Relaxed structures: Tl2ZnF4

Films of Tl2ZnF4 with (100) faces were cut to different thicknesses. Each has the bulk's composition, and bare surfaces. Indices refer to the conventional cell of the ordered crystal (I4/mmm). The in-plane lattice was held at the bulk's, and all atoms relaxed.

Tl2ZnF4 (I4/mmm), relaxed in r2SCAN+SOC (our DFT code):
{"group": "I4/mmm", "cell": {"a": 4.095, "c": 13.952}, "sites": [["F", "4c", 0, 0.5, 0], ["F", "4e", 0, 0, 0.1429], ["Tl", "4e", 0, 0, 0.3516], ["Zn", "2a", 0, 0, 0]]}

The (100) surface of Tl2ZnF4 (I4/mmm), 4.1 Å film, relaxed in HSE06 (our DFT code):
14
Lattice="14.3044 0 0 0 4.1476 0 0 0 15.0512" pbc="T T F"
F 0 0 5.758
Tl 2.143 2.074 6.204
Tl 12.161 2.074 6.204
F 7.152 0 7.234
F 5.213 2.074 7.171
F 9.091 2.074 7.171
Zn 7.152 2.074 7.337
Zn 0 0 7.714
F 0 2.074 7.817
F 1.939 0 7.88
F 12.365 0 7.88
Tl 5.009 0 8.848
Tl 9.295 0 8.848
F 7.152 2.074 9.293

The (100) surface of Tl2ZnF4 (I4/mmm), 4.1 Å film, relaxed in PBEsol (our DFT code):
14
Lattice="13.7909 0 0 0 4.1023 0 0 0 15.0512" pbc="T T F"
F 0 0 5.831
Tl 2.083 2.051 6.266
Tl 11.708 2.051 6.266
F 6.895 0 7.107
F 4.951 2.051 7.109
F 8.84 2.051 7.109
Zn 6.895 2.051 7.265
Zn 0 0 7.786
F 1.945 0 7.942
F 11.846 0 7.942
F 0 2.051 7.944
Tl 4.812 0 8.785
Tl 8.979 0 8.785
F 6.895 2.051 9.221

The (100) surface of Tl2ZnF4 (I4/mmm), 4.1 Å film, relaxed in r2SCAN (our DFT code):
14
Lattice="13.9586 0 0 0 4.0995 0 0 0 15.0512" pbc="T T F"
F 0 0 5.842
Tl 2.111 2.05 6.252
Tl 11.847 2.05 6.252
F 6.979 0 7.129
F 5.035 2.05 7.116
F 8.923 2.05 7.116
Zn 6.979 2.05 7.257
Zn 0 0 7.794
F 1.944 0 7.936
F 12.015 0 7.936
F 0 2.05 7.922
Tl 4.868 0 8.799
Tl 9.091 0 8.799
F 6.979 2.05 9.209

The (100) surface of Tl2ZnF4 (I4/mmm), 4.1 Å film, relaxed in r2SCAN+SOC (our DFT code):
14
Lattice="13.9498 0 0 0 4.0955 0 0 0 15.0512" pbc="T T F"
F 0 0 5.837
Tl 2.108 2.048 6.251
Tl 11.841 2.048 6.251
F 6.975 0 7.13
F 5.031 2.048 7.125
F 8.919 2.048 7.125
Zn 6.975 2.048 7.263
Zn 0 0 7.788
F 1.944 0 7.926
F 12.006 0 7.926
F 0 2.048 7.921
Tl 4.866 0 8.801
Tl 9.083 0 8.801
F 6.975 2.048 9.214

The (100) surface of Tl2ZnF4 (I4/mmm), 4.1 Å film, relaxed in LDA (CP2K):
14
Lattice="13.5467 0 0 0 4.0377 0 0 0 15.0512" pbc="T T F"
F 0 0 5.965
Tl 2.057 2.019 6.326
Tl 11.49 2.019 6.326
F 6.773 0 6.985
F 4.827 2.019 7.051
Zn 6.773 2.019 7.142
F 8.72 2.019 7.051
Zn 0 0 7.909
F 1.946 0 8
F 11.6 0 8
F 0 2.019 8.066
Tl 4.717 0 8.725
Tl 8.83 0 8.725
F 6.773 2.019 9.086

The (100) surface of Tl2ZnF4 (I4/mmm), 6.2 Å film, relaxed in HSE06 (our DFT code):
21
Lattice="14.3044 0 0 0 4.1476 0 0 0 17.1023" pbc="T T F"
F 5.213 2.074 6.462
Zn 7.152 2.074 6.518
F 9.091 2.074 6.462
F 0 0 6.561
F 7.152 0 6.582
Tl 2.177 2.074 6.6
Tl 12.127 2.074 6.6
Zn 0 0 8.551
F 2.066 0 8.551
Tl 5.2 0 8.551
Tl 9.104 0 8.551
F 12.238 0 8.551
F 0 2.074 8.551
F 7.152 2.074 8.551
F 0 0 10.541
F 7.152 0 10.52
Tl 2.177 2.074 10.502
Tl 12.127 2.074 10.502
F 5.213 2.074 10.64
Zn 7.152 2.074 10.584
F 9.091 2.074 10.64

The (100) surface of Tl2ZnF4 (I4/mmm), 6.2 Å film, relaxed in PBEsol (our DFT code):
21
Lattice="13.7909 0 0 0 4.1023 0 0 0 17.1023" pbc="T T F"
F 6.895 0 6.503
F 4.949 2.051 6.517
Zn 6.895 2.051 6.524
F 8.842 2.051 6.517
F 0 0 6.573
Tl 2.133 2.051 6.639
Tl 11.658 2.051 6.639
Zn 0 0 8.551
F 2.069 0 8.551
Tl 4.991 0 8.551
Tl 8.8 0 8.551
F 11.722 0 8.551
F 0 2.051 8.551
F 6.895 2.051 8.551
F 0 0 10.53
Tl 2.133 2.051 10.463
Tl 11.658 2.051 10.463
F 6.895 0 10.6
F 4.949 2.051 10.585
Zn 6.895 2.051 10.579
F 8.842 2.051 10.585

The (100) surface of Tl2ZnF4 (I4/mmm), 6.2 Å film, relaxed in r2SCAN (our DFT code):
21
Lattice="13.9586 0 0 0 4.0995 0 0 0 17.1023" pbc="T T F"
F 6.979 0 6.542
F 5.037 2.05 6.508
Zn 6.979 2.05 6.53
F 8.921 2.05 6.508
F 0 0 6.574
Tl 2.147 2.05 6.623
Tl 11.812 2.05 6.623
Zn 0 0 8.551
F 2.057 0 8.551
Tl 5.04 0 8.551
Tl 8.919 0 8.551
F 11.902 0 8.551
F 0 2.05 8.551
F 6.979 2.05 8.551
F 0 0 10.529
Tl 2.147 2.05 10.479
Tl 11.812 2.05 10.479
F 6.979 0 10.561
F 5.037 2.05 10.594
Zn 6.979 2.05 10.572
F 8.921 2.05 10.594

The (100) surface of Tl2ZnF4 (I4/mmm), 6.2 Å film, relaxed in r2SCAN+SOC (our DFT code):
21
Lattice="13.9498 0 0 0 4.0955 0 0 0 17.1023" pbc="T T F"
F 6.975 0 6.545
F 5.033 2.048 6.511
Zn 6.975 2.048 6.531
F 8.917 2.048 6.511
F 0 0 6.575
Tl 2.148 2.048 6.628
Tl 11.802 2.048 6.628
Zn 0 0 8.551
F 2.057 0 8.551
Tl 5.036 0 8.551
Tl 8.913 0 8.551
F 11.893 0 8.551
F 0 2.048 8.551
F 6.975 2.048 8.551
F 0 0 10.528
Tl 2.148 2.048 10.475
Tl 11.802 2.048 10.475
F 6.975 0 10.558
F 5.033 2.048 10.591
Zn 6.975 2.048 10.571
F 8.917 2.048 10.591

The (100) surface of Tl2ZnF4 (I4/mmm), 6.2 Å film, relaxed in LDA (CP2K):
21
Lattice="13.5467 0 0 0 4.0377 0 0 0 17.1023" pbc="T T F"
F 6.773 0 6.513
Zn 6.773 2.019 6.543
F 0 0 6.592
F 4.834 2.019 6.572
F 8.712 2.019 6.572
Tl 2.094 2.019 6.654
Tl 11.453 2.019 6.654
Zn 0 0 8.551
F 2.044 0 8.551
Tl 4.87 0 8.551
Tl 8.676 0 8.551
F 11.502 0 8.551
F 0 2.019 8.551
F 6.773 2.019 8.551
Tl 2.094 2.019 10.449
Tl 11.453 2.019 10.449
F 0 0 10.511
F 4.834 2.019 10.531
F 8.712 2.019 10.531
F 6.773 0 10.589
Zn 6.773 2.019 10.56

The (100) surface of Tl2ZnF4 (I4/mmm), 8.2 Å film, relaxed in HSE06 (our DFT code):
28
Lattice="14.3044 0 0 0 4.1476 0 0 0 19.1535" pbc="T T F"
F 0 0 5.999
Tl 1.989 2.074 6.17
Tl 12.316 2.074 6.17
F 5.237 2.074 6.946
F 9.067 2.074 6.946
F 7.152 0 7.059
Zn 7.152 2.074 7.094
F 2.042 0 7.903
F 12.262 0 7.903
F 0 2.074 7.928
Zn 0 0 8.031
Tl 4.914 0 8.602
Tl 9.391 0 8.602
F 7.152 2.074 9.119
F 0 0 10.035
Tl 2.239 2.074 10.552
Tl 12.066 2.074 10.552
Zn 7.152 2.074 11.122
F 7.152 0 11.226
F 5.11 2.074 11.251
F 9.194 2.074 11.251
Zn 0 0 12.059
F 0 2.074 12.095
F 1.915 0 12.208
F 12.39 0 12.208
Tl 5.163 0 12.983
Tl 9.141 0 12.983
F 7.152 2.074 13.155

The (100) surface of Tl2ZnF4 (I4/mmm), 8.2 Å film, relaxed in PBEsol (our DFT code):
28
Lattice="13.7909 0 0 0 4.1023 0 0 0 19.1535" pbc="T T F"
F 0 0 6.024
Tl 1.991 2.051 6.228
Tl 11.8 2.051 6.228
F 6.895 0 7.03
F 4.976 2.051 7.002
F 8.815 2.051 7.002
Zn 6.895 2.051 7.105
F 2.047 0 7.931
F 11.744 0 7.931
Zn 0 0 8.029
F 0 2.051 7.986
Tl 4.749 0 8.693
Tl 9.042 0 8.693
F 6.895 2.051 9.129
F 0 0 10.024
Tl 2.147 2.051 10.46
Tl 11.644 2.051 10.46
Zn 6.895 2.051 11.125
F 6.895 0 11.168
F 4.848 2.051 11.223
F 8.943 2.051 11.223
Zn 0 0 12.048
F 0 2.051 12.123
F 1.92 0 12.152
F 11.871 0 12.152
Tl 4.904 0 12.925
Tl 8.886 0 12.925
F 6.895 2.051 13.129

The (100) surface of Tl2ZnF4 (I4/mmm), 8.2 Å film, relaxed in r2SCAN (our DFT code):
28
Lattice="13.9586 0 0 0 4.0995 0 0 0 19.1535" pbc="T T F"
F 0 0 6.046
Tl 2.011 2.05 6.229
Tl 11.948 2.05 6.229
F 6.979 0 7.041
F 5.061 2.05 6.993
F 8.898 2.05 6.993
Zn 6.979 2.05 7.09
F 2.041 0 7.949
F 11.918 0 7.949
Zn 0 0 8.048
F 0 2.05 7.994
Tl 4.815 0 8.698
Tl 9.143 0 8.698
F 6.979 2.05 9.111
F 0 0 10.042
Tl 2.164 2.05 10.455
Tl 11.795 2.05 10.455
Zn 6.979 2.05 11.105
F 6.979 0 11.159
F 4.938 2.05 11.205
F 9.02 2.05 11.205
Zn 0 0 12.063
F 0 2.05 12.113
F 1.919 0 12.16
F 12.04 0 12.16
Tl 4.968 0 12.924
Tl 8.99 0 12.924
F 6.979 2.05 13.107

The (100) surface of Tl2ZnF4 (I4/mmm), 8.2 Å film, relaxed in r2SCAN+SOC (our DFT code):
28
Lattice="13.9498 0 0 0 4.0955 0 0 0 19.1535" pbc="T T F"
F 0 0 6.041
Tl 2 2.048 6.22
Tl 11.95 2.048 6.22
F 6.975 0 7.045
F 5.055 2.048 7.005
F 8.895 2.048 7.005
Zn 6.975 2.048 7.105
F 2.042 0 7.931
F 11.908 0 7.931
Zn 0 0 8.044
F 0 2.048 7.98
Tl 4.795 0 8.686
Tl 9.155 0 8.686
F 6.975 2.048 9.12
F 0 0 10.034
Tl 2.18 2.048 10.467
Tl 11.77 2.048 10.467
Zn 6.975 2.048 11.11
F 6.975 0 11.173
F 4.933 2.048 11.222
F 9.016 2.048 11.222
Zn 0 0 12.048
F 1.92 0 12.148
F 12.03 0 12.148
F 0 2.048 12.109
Tl 4.975 0 12.934
Tl 8.975 0 12.934
F 6.975 2.048 13.112

The (100) surface of Tl2ZnF4 (I4/mmm), 8.2 Å film, relaxed in LDA (CP2K):
28
Lattice="13.5467 0 0 0 4.0377 0 0 0 19.1535" pbc="T T F"
F 0 0 6.129
Tl 2.014 2.019 6.327
Tl 11.533 2.019 6.327
F 6.773 0 7.013
F 4.852 2.019 7.039
F 8.695 2.019 7.039
Zn 6.773 2.019 7.075
F 2.034 0 8.021
F 11.513 0 8.021
Zn 0 0 8.097
F 0 2.019 8.092
Tl 4.686 0 8.759
Tl 8.861 0 8.759
F 6.773 2.019 9.082
F 0 0 10.071
Tl 2.088 2.019 10.394
Tl 11.459 2.019 10.394
F 6.773 0 11.062
F 4.739 2.019 11.132
Zn 6.773 2.019 11.056
F 8.807 2.019 11.132
Zn 0 0 12.079
F 1.921 0 12.115
F 11.625 0 12.115
F 0 2.019 12.141
Tl 4.759 0 12.826
Tl 8.787 0 12.826
F 6.773 2.019 13.024

The (100) surface of Tl2ZnF4 (I4/mmm), 10.3 Å film, relaxed in HSE06 (our DFT code):
35
Lattice="14.3044 0 0 0 4.1476 0 0 0 21.2046" pbc="T T F"
F 0 0 6.516
F 5.235 2.074 6.476
Zn 7.152 2.074 6.528
F 9.07 2.074 6.476
F 7.152 0 6.554
Tl 1.993 2.074 6.591
Tl 12.312 2.074 6.591
Tl 5.131 0 8.361
Tl 9.173 0 8.361
F 2.015 0 8.475
F 12.289 0 8.475
F 0 2.074 8.47
Zn 0 0 8.569
F 7.152 2.074 8.58
F 0 0 10.602
F 7.152 0 10.602
Tl 2.366 2.074 10.602
F 5.101 2.074 10.602
Zn 7.152 2.074 10.602
F 9.203 2.074 10.602
Tl 11.938 2.074 10.602
Zn 0 0 12.636
F 7.152 2.074 12.625
F 2.015 0 12.729
F 12.289 0 12.729
F 0 2.074 12.735
Tl 5.131 0 12.844
Tl 9.173 0 12.844
Tl 1.993 2.074 14.614
Tl 12.312 2.074 14.614
F 0 0 14.689
F 7.152 0 14.65
F 5.235 2.074 14.729
Zn 7.152 2.074 14.676
F 9.07 2.074 14.729

The (100) surface of Tl2ZnF4 (I4/mmm), 10.3 Å film, relaxed in PBEsol (our DFT code):
35
Lattice="13.7909 0 0 0 4.1023 0 0 0 21.2046" pbc="T T F"
F 0 0 6.537
F 6.895 0 6.507
F 4.967 2.051 6.543
Zn 6.895 2.051 6.55
F 8.824 2.051 6.543
Tl 1.999 2.051 6.648
Tl 11.792 2.051 6.648
Tl 4.932 0 8.423
Tl 8.859 0 8.423
F 2.017 0 8.497
F 11.774 0 8.497
F 0 2.051 8.527
Zn 0 0 8.561
F 6.895 2.051 8.594
F 0 0 10.602
F 6.895 0 10.602
Tl 2.205 2.051 10.602
F 4.863 2.051 10.602
Zn 6.895 2.051 10.602
F 8.927 2.051 10.602
Tl 11.586 2.051 10.602
Zn 0 0 12.644
F 6.895 2.051 12.611
F 2.017 0 12.708
F 11.774 0 12.708
F 0 2.051 12.678
Tl 4.932 0 12.782
Tl 8.859 0 12.782
Tl 1.999 2.051 14.556
Tl 11.792 2.051 14.556
F 0 0 14.667
F 6.895 0 14.698
F 4.967 2.051 14.662
Zn 6.895 2.051 14.655
F 8.824 2.051 14.662

The (100) surface of Tl2ZnF4 (I4/mmm), 10.3 Å film, relaxed in r2SCAN (our DFT code):
35
Lattice="13.9586 0 0 0 4.0995 0 0 0 21.2046" pbc="T T F"
F 0 0 6.548
F 6.979 0 6.547
F 5.055 2.05 6.539
F 8.903 2.05 6.539
Tl 2.009 2.05 6.635
Zn 6.979 2.05 6.558
Tl 11.95 2.05 6.635
Tl 4.983 0 8.424
Tl 8.976 0 8.424
F 2.011 0 8.496
F 11.947 0 8.496
F 0 2.05 8.519
Zn 0 0 8.571
F 6.979 2.05 8.596
F 0 0 10.602
F 6.979 0 10.602
Tl 2.25 2.05 10.602
F 4.949 2.05 10.602
Zn 6.979 2.05 10.602
F 9.009 2.05 10.602
Tl 11.709 2.05 10.602
Zn 0 0 12.634
F 6.979 2.05 12.608
F 2.011 0 12.708
F 11.947 0 12.708
F 0 2.05 12.685
Tl 4.983 0 12.781
Tl 8.976 0 12.781
Tl 2.009 2.05 14.57
Zn 6.979 2.05 14.647
Tl 11.95 2.05 14.57
F 0 0 14.656
F 6.979 0 14.657
F 5.055 2.05 14.666
F 8.903 2.05 14.666

The (100) surface of Tl2ZnF4 (I4/mmm), 10.3 Å film, relaxed in r2SCAN+SOC (our DFT code):
35
Lattice="13.9498 0 0 0 4.0955 0 0 0 21.2046" pbc="T T F"
F 6.975 0 6.546
F 5.053 2.048 6.543
F 8.897 2.048 6.543
F 0 0 6.554
Tl 1.997 2.048 6.642
Zn 6.975 2.048 6.558
Tl 11.953 2.048 6.642
Tl 4.978 0 8.415
Tl 8.972 0 8.415
F 2.011 0 8.499
F 11.939 0 8.499
F 0 2.048 8.511
Zn 0 0 8.579
F 6.975 2.048 8.597
F 0 0 10.602
F 6.975 0 10.602
Tl 2.274 2.048 10.602
F 4.943 2.048 10.602
Zn 6.975 2.048 10.602
F 9.007 2.048 10.602
Tl 11.676 2.048 10.602
Zn 0 0 12.625
F 6.975 2.048 12.608
F 2.011 0 12.706
F 11.939 0 12.706
F 0 2.048 12.693
Tl 4.978 0 12.79
Tl 8.972 0 12.79
Tl 1.997 2.048 14.563
Zn 6.975 2.048 14.647
Tl 11.953 2.048 14.563
F 0 0 14.651
F 6.975 0 14.659
F 5.053 2.048 14.662
F 8.897 2.048 14.662

The (100) surface of Tl2ZnF4 (I4/mmm), 10.3 Å film, relaxed in LDA (CP2K):
35
Lattice="13.5467 0 0 0 4.0377 0 0 0 21.2046" pbc="T T F"
F 0 0 6.594
F 6.773 0 6.553
F 4.845 2.019 6.642
Zn 6.773 2.019 6.604
F 8.702 2.019 6.642
Tl 2.005 2.019 6.695
Tl 11.542 2.019 6.695
F 2.004 0 8.529
Tl 4.817 0 8.497
Tl 8.73 0 8.497
F 11.543 0 8.529
Zn 0 0 8.583
F 0 2.019 8.58
F 6.773 2.019 8.621
F 0 0 10.602
F 6.773 0 10.602
Tl 2.129 2.019 10.602
F 4.762 2.019 10.602
Zn 6.773 2.019 10.602
F 8.785 2.019 10.602
Tl 11.418 2.019 10.602
Zn 0 0 12.621
F 0 2.019 12.625
F 6.773 2.019 12.583
F 2.004 0 12.676
Tl 4.817 0 12.708
Tl 8.73 0 12.708
F 11.543 0 12.676
Tl 2.005 2.019 14.509
Tl 11.542 2.019 14.509
F 0 0 14.611
F 4.845 2.019 14.562
Zn 6.773 2.019 14.601
F 8.702 2.019 14.562
F 6.773 0 14.652
